Relaxed crystal structures

TlGe3TaO9 (P-6c2), relaxed in r2SCAN+rVV10:
{"group": "P-6c2", "cell": {"a": 7.002, "c": 10.181}, "sites": [["Tl", "2a", 0, 0, 0], ["Ge", "6k", 0.4488, 0.0441, 0.25], ["Ta", "2c", "1/3", "2/3", 0], ["O", "6k", 0.4016, 0.268, 0.25], ["O", "12l", 0.1066, 0.4302, 0.1099]]}

KGe3NbO9 (P-6c2), relaxed in r2SCAN+rVV10:
{"group": "P-6c2", "cell": {"a": 6.94, "c": 10.228}, "sites": [["K", "2a", 0, 0, 0], ["Ge", "6k", 0.4458, 0.0422, 0.25], ["Nb", "2c", "1/3", "2/3", 0], ["O", "6k", 0.3996, 0.2692, 0.25], ["O", "12l", 0.1071, 0.4258, 0.1098]]}

BaMnGe3O9 (P-6c2), relaxed in r2SCAN+rVV10:
{"group": "P-6c2", "cell": {"a": 6.739, "c": 9.998}, "sites": [["Ba", "2a", 0, 0, 0], ["Ge", "6k", 0.4527, 0.0262, 0.25], ["Mn", "2c", "1/3", "2/3", 0], ["O", "6k", 0.3848, 0.2503, 0.25], ["O", "12l", 0.1127, 0.4257, 0.1047]]}

CaTiGe3O9 (P-6c2), relaxed in r2SCAN+rVV10:
{"group": "P-6c2", "cell": {"a": 6.504, "c": 10.341}, "sites": [["Ca", "2a", 0, 0, 0], ["Ge", "6k", 0.4232, 0.0289, 0.25], ["Ti", "2c", "1/3", "2/3", 0], ["O", "6k", 0.3867, 0.2775, 0.25], ["O", "12l", 0.108, 0.3968, 0.1054]]}

BaSnGe3O9 (P-6c2), relaxed in r2SCAN+rVV10:
{"group": "P-6c2", "cell": {"a": 6.9, "c": 10.28}, "sites": [["Ba", "2a", 0, 0, 0], ["Ge", "6k", 0.4445, 0.0388, 0.25], ["Sn", "2c", "1/3", "2/3", 0], ["O", "6k", 0.3966, 0.2683, 0.25], ["O", "12l", 0.0989, 0.408, 0.1089]]}
